Relaxed surfaces of MnMg3O4 (Cmmm)

Miller indices refer to the conventional cell with roughly a = 8.6 Å, b = 6.0 Å, c = 3.0 Å. A slab's termination, or an adsorbate's site, needn't be the most stable one. Unless it was free, the lattice is the bulk crystal's, which may come from another functional.

A (100) slab (18 Mg, 6 Mn and 24 O atoms), relaxed in r2SCAN+U with the first 16 atoms held:
48
Lattice="6.0254 0 0 0 6.0565 0 0 0 25.0492" pbc="T T F"
Mg 0 0 11.435
Mg 3.013 0 11.435
O 1.506 1.448 11.435
O 4.519 1.448 11.435
Mn 0 3.028 11.435
Mn 3.013 3.028 11.435
O 1.506 4.609 11.435
O 4.519 4.609 11.435
O 0 0 13.533
O 3.013 0 13.533
Mg 1.506 1.514 13.573
Mg 4.519 1.514 13.573
O 0 3.028 13.614
O 3.013 3.028 13.614
Mg 1.506 4.542 13.573
Mg 4.519 4.542 13.573
Mn 0 0 7.116
Mn 3.013 0 7.116
O 1.506 1.57 7.173
O 4.519 1.57 7.173
Mg 0 3.028 7.221
Mg 3.013 3.028 7.221
O 1.506 4.486 7.173
O 4.519 4.486 7.173
O 0 0 9.322
O 3.013 0 9.322
Mg 1.506 1.503 9.298
Mg 4.519 1.503 9.298
O 0 3.028 9.271
O 3.013 3.028 9.271
Mg 1.506 4.553 9.298
Mg 4.519 4.553 9.298
Mn 0 0 15.72
Mn 3.013 0 15.72
O 1.506 1.583 15.704
O 4.519 1.583 15.704
Mg 0 3.028 15.714
Mg 3.013 3.028 15.714
O 1.506 4.473 15.704
O 4.519 4.473 15.704
Mg 1.506 1.526 17.807
Mg 4.519 1.526 17.807
O 0 3.028 17.844
O 3.013 3.028 17.844
Mg 1.506 4.531 17.807
Mg 4.519 4.531 17.807
O 0 0 17.902
O 3.013 0 17.902

A (021) slab (30 Mg, 10 Mn and 40 O atoms), relaxed in r2SCAN+U:
80
Lattice="8.5433 0 0 0 8.5509 0 0 0 22.9568" pbc="T T F"
O 4.3 0 7.125
O 0.028 4.275 7.125
Mn 2.122 0 7.159
Mg 6.396 0 7.246
O 8.49 0 7.196
O 6.39 2.104 7.241
O 2.119 2.171 7.241
Mg 2.124 4.275 7.246
O 4.218 4.275 7.196
Mn 6.394 4.275 7.159
O 2.119 6.38 7.241
O 6.39 6.447 7.241
Mg 4.255 2.148 7.266
Mg 8.526 2.127 7.266
Mg 4.255 6.403 7.266
Mg 8.526 6.423 7.266
Mn 4.243 0 9.33
O 6.433 0 9.307
Mg 8.525 0 9.336
Mg 2.112 2.131 9.348
Mg 6.383 2.145 9.348
O 2.161 4.275 9.307
Mg 4.254 4.275 9.336
Mn 8.514 4.275 9.33
Mg 2.112 6.42 9.348
Mg 6.383 6.406 9.348
O 2.066 0 9.369
O 8.519 2.095 9.357
O 4.248 2.181 9.357
O 6.338 4.275 9.369
O 4.248 6.37 9.357
O 8.519 6.456 9.357
O 0.018 0 11.435
O 4.289 4.275 11.435
Mg 2.103 0 11.478
O 4.188 0 11.522
Mn 6.374 0 11.478
O 2.103 2.092 11.478
Mg 4.239 2.138 11.478
Mg 8.51 2.138 11.478
O 6.374 2.183 11.478
Mn 2.103 4.275 11.478
Mg 6.374 4.275 11.478
O 8.46 4.275 11.522
Mg 4.239 6.413 11.478
O 6.374 6.368 11.478
Mg 8.51 6.413 11.478
O 2.103 6.459 11.478
O 2.139 0 13.588
Mg 4.224 0 13.621
Mn 8.506 0 13.627
Mg 2.094 2.131 13.609
O 4.23 2.095 13.6
Mg 6.366 2.145 13.609
O 8.501 2.181 13.6
Mn 4.235 4.275 13.627
O 6.411 4.275 13.588
Mg 8.495 4.275 13.621
Mg 2.094 6.42 13.609
Mg 6.366 6.406 13.609
O 8.501 6.37 13.6
O 4.23 6.456 13.6
O 6.316 0 13.65
O 2.045 4.275 13.65
Mg 6.353 0 15.711
Mg 4.223 2.127 15.691
O 6.359 2.104 15.715
Mg 8.494 2.148 15.691
O 2.087 2.171 15.715
Mg 2.081 4.275 15.711
O 2.087 6.38 15.715
Mg 4.223 6.423 15.691
O 6.359 6.447 15.715
Mg 8.494 6.403 15.691
Mn 2.084 0 15.798
O 4.259 0 15.761
O 8.449 0 15.832
O 4.178 4.275 15.832
Mn 6.355 4.275 15.798
O 8.531 4.275 15.761
